Relaxed surfaces of Th3Pd20Ge6 (Fm-3m)

Miller indices refer to the conventional cell with roughly a = 12.5 Å. A slab's termination, or an adsorbate's site, needn't be the most stable one. Unless it was free, the lattice is the bulk crystal's, which may come from another functional.

A (331) slab (24 Ge, 80 Pd and 12 Th atoms), relaxed in r2SCAN with the first 58 atoms held:
116
Lattice="8.8413 0 0 4.4206 19.2691 0 0 0 30.221" pbc="T T F"
Pd 6.51 13.774 12.581
Pd 11.173 13.774 12.581
Pd 4.421 4.001 12.738
Pd 2.881 6.654 12.677
Pd 5.961 6.654 12.677
Pd 1.54 0.262 12.806
Pd 7.301 0.262 12.806
Ge 4.421 12.393 12.907
Th 8.841 12.17 12.959
Ge 2.372 2.573 13.117
Ge 6.469 2.573 13.117
Pd 4.421 1.125 13.416
Pd 8.841 15.52 13.547
Th 4.421 9.127 13.676
Pd 7.501 9.127 13.676
Pd 10.182 9.127 13.676
Pd 8.841 2.735 13.806
Pd 4.421 17.13 13.937
Ge 6.469 15.682 14.236
Ge 11.213 15.682 14.236
Ge 4.421 5.862 14.446
Th 8.841 6.085 14.393
Pd 7.301 17.993 14.546
Pd 10.381 17.993 14.546
Pd 4.421 14.254 14.615
Pd 2.881 11.601 14.676
Pd 5.961 11.601 14.676
Pd 2.331 4.481 14.772
Pd 6.51 4.481 14.772
Pd 2.331 1.604 15.449
Pd 6.51 1.604 15.449
Pd 7.301 13.754 15.546
Pd 10.381 13.754 15.546
Pd 8.841 11.1 15.606
Pd 2.881 7.361 15.675
Pd 5.961 7.361 15.675
Th 0 0 15.828
Ge 4.421 0.223 15.775
Ge 6.793 9.672 15.985
Ge 10.89 9.672 15.985
Pd 8.841 8.224 16.284
Pd 8.841 3.35 16.415
Pd 5.761 16.227 16.545
Th 8.841 16.227 16.545
Pd 11.921 16.227 16.545
Pd 4.421 9.834 16.674
Pd 4.421 4.96 16.805
Ge 2.372 3.512 17.104
Ge 6.469 3.512 17.104
Ge 8.841 12.961 17.314
Th 4.421 13.184 17.262
Pd 1.54 5.823 17.415
Pd 7.301 5.823 17.415
Pd 4.421 2.084 17.483
Pd 7.301 18.7 17.544
Pd 10.381 18.7 17.544
Pd 6.752 11.58 17.64
Pd 10.931 11.58 17.64
Pd 8.842 1.919 7.978
Ge 2.365 1.341 8.39
Ge 6.477 1.341 8.39
Pd 4.421 2.788 8.413
Pd 1.841 3.812 9.017
Pd 7.001 3.812 9.016
Pd 4.421 0.103 9.068
Ge 8.841 5.274 9.797
Pd 2.095 6.523 9.959
Pd 6.747 6.523 9.959
Pd 6.27 18.771 10.057
Pd 11.413 18.771 10.057
Th 4.421 4.966 10.178
Th 8.841 1.949 10.734
Pd 4.421 8.014 10.709
Pd 3.06 1.971 10.85
Pd 5.782 1.971 10.849
Ge 2.092 8.67 11.177
Ge 6.749 8.67 11.177
Pd 8.841 9.943 11.295
Ge 4.421 17.851 11.455
Th 8.841 18.229 11.641
Pd 1.439 4.475 11.843
Pd 7.403 4.475 11.843
Pd 8.841 7.148 11.764
Pd 2.609 10.996 11.878
Pd 6.232 10.995 11.878
Pd 6.525 16.649 11.993
Pd 11.158 16.649 11.993
Pd 2.104 8.705 18.228
Pd 6.737 8.706 18.228
Pd 7.03 14.359 18.343
Pd 10.652 14.359 18.343
Pd 1.438 1.61 18.378
Pd 7.403 1.61 18.378
Pd 4.421 18.206 18.457
Th 4.421 7.126 18.58
Ge 8.841 7.503 18.766
Pd 4.421 15.411 18.926
Ge 6.512 16.685 19.044
Ge 11.17 16.684 19.044
Pd 3.059 4.114 19.372
Pd 5.781 4.114 19.372
Th 8.841 4.136 19.487
Pd 8.841 17.34 19.512
Th 4.42 1.119 20.044
Pd 1.849 6.583 20.164
Pd 6.992 6.583 20.164
Pd 6.515 18.831 20.262
Pd 11.167 18.831 20.262
Ge 8.841 0.811 20.424
Pd 1.841 2.273 21.205
Pd 7 2.273 21.204
Pd 4.42 5.982 21.153
Pd 4.42 3.297 21.808
Ge 2.364 4.744 21.831
Ge 6.476 4.744 21.831
Pd 8.841 4.166 22.243
